Relaxed structures: CsHBr2

Shear strain was applied to CsHBr2 between [110] and [001]. The strain is the decrease of the right angle between them, in hundredths of a radian. Indices refer to the conventional cell of the ordered crystal (I4/mcm). Only the atoms relaxed in the strained cells.

CsHBr2 (I4/mcm), +0.75% shear strain between [110] and [001], relaxed in HSE06 (VASP):
{"group": "C2/m", "cell": {"a": 9.431, "b": 11.06, "c": 7.24, "beta": 130.21}, "sites": [["Br", "4h", 0, 0.3464, 0.5], ["Br", "4i", 0.1545, 0, 0.8073], ["Cs", "4g", 0, 0.2496, 0], ["H", "2c", 0, 0, 0.5], ["H", "2d", 0, 0.5, 0.5]]}

CsHBr2 (I4/mcm), +0.75% shear strain between [110] and [001], relaxed in PBEsol (VASP):
{"group": "C2/m", "cell": {"a": 9.233, "b": 10.779, "c": 7.07, "beta": 130.33}, "sites": [["Br", "4h", 0, 0.3416, 0.5], ["Br", "4i", 0.1592, 0, 0.8168], ["Cs", "4g", 0, 0.2496, 0], ["H", "2c", 0, 0, 0.5], ["H", "2d", 0, 0.5, 0.5]]}

CsHBr2 (I4/mcm), +0.75% shear strain between [110] and [001], relaxed in r2SCAN (VASP):
{"group": "C2/m", "cell": {"a": 9.301, "b": 10.97, "c": 7.164, "beta": 130.04}, "sites": [["Br", "4h", 0, 0.3447, 0.5], ["Br", "4i", 0.1567, 0, 0.8106], ["Cs", "4g", 0, 0.2493, 0], ["H", "2c", 0, 0, 0.5], ["H", "2d", 0, 0.5, 0.5]]}

CsHBr2 (I4/mcm), +1.5% shear strain between [110] and [001], relaxed in HSE06 (VASP):
{"group": "C2/m", "cell": {"a": 9.431, "b": 11.06, "c": 7.213, "beta": 129.96}, "sites": [["Br", "4h", 0, 0.3464, 0.5], ["Br", "4i", 0.1553, 0, 0.8072], ["Cs", "4g", 0, 0.2492, 0], ["H", "2c", 0, 0, 0.5], ["H", "2d", 0, 0.5, 0.5]]}

CsHBr2 (I4/mcm), +1.5% shear strain between [110] and [001], relaxed in PBEsol (VASP):
{"group": "C2/m", "cell": {"a": 9.233, "b": 10.779, "c": 7.044, "beta": 130.09}, "sites": [["Br", "4h", 0, 0.3416, 0.5], ["Br", "4i", 0.161, 0, 0.8167], ["Cs", "4g", 0, 0.2487, 0], ["H", "2c", 0, 0, 0.5], ["H", "2d", 0, 0.5, 0.5]]}

CsHBr2 (I4/mcm), +1.5% shear strain between [110] and [001], relaxed in r2SCAN (VASP):
{"group": "C2/m", "cell": {"a": 9.301, "b": 10.97, "c": 7.138, "beta": 129.79}, "sites": [["Br", "4h", 0, 0.3447, 0.5], ["Br", "4i", 0.1586, 0, 0.8105], ["Cs", "4g", 0, 0.2483, 0], ["H", "2c", 0, 0, 0.5], ["H", "2d", 0, 0.5, 0.5]]}

CsHBr2 (I4/mcm), +2.25% shear strain between [110] and [001], relaxed in HSE06 (VASP):
{"group": "C2/m", "cell": {"a": 9.431, "b": 11.06, "c": 7.186, "beta": 129.71}, "sites": [["Br", "4h", 0, 0.3464, 0.5], ["Br", "4i", 0.1563, 0, 0.8071], ["Cs", "4g", 0, 0.2488, 0], ["H", "2c", 0, 0, 0.5], ["H", "2d", 0, 0.5, 0.5]]}

CsHBr2 (I4/mcm), +2.25% shear strain between [110] and [001], relaxed in PBEsol (VASP):
{"group": "C2/m", "cell": {"a": 9.234, "b": 10.779, "c": 7.018, "beta": 129.84}, "sites": [["Br", "4h", 0, 0.3416, 0.5], ["Br", "4i", 0.1624, 0, 0.8166], ["Cs", "4g", 0, 0.248, 0], ["H", "2c", 0, 0, 0.5], ["H", "2d", 0, 0.5, 0.5]]}

CsHBr2 (I4/mcm), +2.25% shear strain between [110] and [001], relaxed in r2SCAN (VASP):
{"group": "C2/m", "cell": {"a": 9.301, "b": 10.97, "c": 7.111, "beta": 129.54}, "sites": [["Br", "4h", 0, 0.3447, 0.5], ["Br", "4i", 0.1604, 0, 0.8103], ["Cs", "4g", 0, 0.2474, 0], ["H", "2c", 0, 0, 0.5], ["H", "2d", 0, 0.5, 0.5]]}

CsHBr2 (I4/mcm), +2.25% shear strain between [110] and [001], relaxed in LDA (GPAW):
{"group": "C2/m", "cell": {"a": 8.951, "b": 10.497, "c": 6.821, "beta": 129.7}, "sites": [["Br", "4h", 0, 0.3378, 0.5], ["Br", "4i", 0.1697, 0, 0.8239], ["Cs", "4g", 0, 0.2457, 0], ["H", "2c", 0, 0, 0.5], ["H", "2d", 0, 0.5, 0.5]]}
